Relaxed surfaces of La3Nb2N6 (I4/mmm)

Miller indices refer to the conventional cell with roughly a = 4.1 Å, c = 20.2 Å. A slab's termination, or an adsorbate's site, needn't be the most stable one. Unless it was free, the lattice is the bulk crystal's, which may come from another functional.

A (103) slab (9 La, 18 N and 6 Nb atoms), relaxed in r2SCAN:
33
Lattice="4.0773 0 0 -2.0386 11.7843 0 0 0 25.8206" pbc="T T F"
La 0 3.211 8
N 0 0.598 8.079
Nb 2.039 0.631 8.609
N 0 8.355 8.792
N 2.039 2.495 9.173
La 2.039 9.459 9.326
N 0 4.953 9.435
Nb 0 6.892 9.984
N 0 11.41 10.168
N 2.039 7.069 10.413
La 2.039 4.508 10.875
La 0 0.914 11.431
N 2.039 10.134 11.829
N 0 6.044 12.146
Nb 0 10.303 12.235
N 0 3.016 12.744
La 2.039 7.552 12.91
N 2.039 0.304 13.077
Nb 0 4.802 13.585
N 0 9.06 13.675
N 2.039 4.971 13.992
La 2.039 2.407 14.389
La 2.039 10.597 14.945
N 2.039 8.035 15.408
N 0 3.694 15.653
Nb 0 8.213 15.837
N 0 10.151 16.386
La 2.039 5.646 16.495
N 0 0.826 16.647
N 0 6.75 17.028
Nb 0 2.689 17.212
N 2.039 2.722 17.742
La 2.039 0.109 17.821

A (001) slab (12 La, 24 N and 8 Nb atoms), relaxed in r2SCAN:
44
Lattice="4.0773 0 0 0 8.1545 0 0 0 33.6939" pbc="T T F"
N 4.075 4.268 7.812
N 4.075 7.938 7.811
La 2.037 6.106 8.117
La 2.037 2.032 8.29
Nb 4.075 4.109 9.692
Nb 4.075 8.103 9.689
N 4.075 2.028 9.887
N 2.037 0.004 10.026
N 2.037 4.051 10.027
N 4.075 6.106 10.161
La 2.037 2.027 11.825
La 2.037 6.108 11.781
N 4.075 2.028 13.43
N 2.037 4.064 13.483
N 4.075 6.107 13.54
N 2.037 8.148 13.49
Nb 4.075 4.062 13.828
Nb 4.075 8.151 13.84
La 2.037 2.036 15.433
La 2.037 6.103 15.395
N 4.075 0.04 15.778
N 4.075 4.017 15.764
N 2.037 2.084 17.878
N 2.037 6.061 17.864
La 4.075 4.065 18.21
La 4.075 8.152 18.247
Nb 2.037 2.039 19.815
Nb 2.037 6.104 19.802
N 2.037 8.148 20.102
N 4.075 2.037 20.159
N 2.037 4.073 20.212
N 4.075 6.107 20.152
La 4.075 4.074 21.818
La 4.075 8.147 21.861
N 2.037 8.15 23.481
N 4.075 2.05 23.615
N 4.075 6.096 23.616
N 2.037 4.073 23.756
Nb 2.037 1.992 23.95
Nb 2.037 6.153 23.953
La 4.075 4.069 25.353
La 4.075 8.149 25.525
N 2.037 1.833 25.83
N 2.037 6.318 25.832

A (101) slab (9 La, 18 N and 6 Nb atoms), relaxed in r2SCAN:
33
Lattice="4.0773 0 0 -2.0386 10.2773 0 0 0 26.9472" pbc="T T F"
N 0 2.065 7.733
Nb 2.039 2.485 8.029
N 2.039 4.231 8.76
La 2.039 6.719 8.907
N 0 8.145 9.015
La 0 0.056 9.456
N 2.039 1.519 9.692
La 0 3.619 10.299
N 0 5.919 10.995
Nb 0 7.87 11.07
N 2.039 8.165 11.103
N 0 1.207 11.695
Nb 2.039 1.518 11.884
N 2.039 3.442 12.226
La 2.039 5.889 12.746
N 0 7.832 13.193
La 2.039 9.468 13.474
N 2.039 0.828 13.754
La 0 2.77 14.201
N 0 5.217 14.721
Nb 0 7.141 15.063
N 2.039 7.452 15.253
N 0 0.495 15.845
Nb 2.039 0.79 15.878
N 2.039 2.74 15.952
La 2.039 5.041 16.649
N 0 7.141 17.255
La 2.039 8.604 17.491
N 2.039 0.514 17.932
La 0 1.941 18.041
N 0 4.428 18.188
Nb 0 6.175 18.918
N 2.039 6.594 19.214

A (102) slab (18 La, 36 N and 12 Nb atoms), relaxed in r2SCAN:
66
Lattice="4.0773 0 0 0 21.7339 0 0 0 27.5787" pbc="T T F"
N 0 2.34 7.782
Nb 2.039 2.689 8.126
La 2.039 15.065 8.804
N 2.039 20.321 8.785
La 0 21.573 9.046
N 2.039 4.326 9.09
N 2.039 12.449 9.186
N 2.039 1.604 9.708
La 2.039 6.687 9.686
Nb 0 12.603 9.666
N 2.039 17.041 9.91
N 0 8.15 10.071
Nb 2.039 19.032 10.149
N 0 14.499 10.163
La 0 3.355 10.466
N 0 19.267 10.582
La 2.039 10.058 10.868
N 0 11.621 11.269
La 0 16.844 11.418
N 0 0.737 11.565
N 0 5.552 11.561
Nb 2.039 1.078 11.754
Nb 0 7.43 12.032
N 2.039 7.741 12.086
N 2.039 18.58 12.417
N 2.039 2.834 12.518
La 2.039 13.474 12.452
La 0 20.183 12.908
N 2.039 10.975 13.177
La 2.039 5.192 13.35
Nb 0 11.161 13.519
N 2.039 21.724 13.489
N 2.039 15.665 13.582
N 0 13.111 13.997
N 0 7.053 14.09
Nb 2.039 17.616 14.06
La 0 1.85 14.229
N 0 17.801 14.402
La 2.039 8.593 14.671
N 0 4.208 15.061
La 0 15.303 15.126
N 0 10.197 15.161
N 0 21.036 15.493
Nb 2.039 21.346 15.547
Nb 0 5.965 15.825
N 2.039 1.491 16.017
N 2.039 6.306 16.013
La 2.039 11.933 16.161
N 2.039 17.156 16.31
La 0 18.719 16.711
N 2.039 9.51 16.997
La 2.039 3.687 17.113
Nb 0 9.745 17.43
N 2.039 14.277 17.416
N 2.039 20.626 17.508
N 0 11.735 17.668
La 0 0.355 17.893
N 0 5.438 17.871
Nb 2.039 16.173 17.912
N 0 16.328 18.392
N 0 2.716 18.489
La 2.039 7.203 18.532
N 0 8.455 18.794
La 0 13.711 18.775
Nb 0 4.354 19.453
N 2.039 4.702 19.797
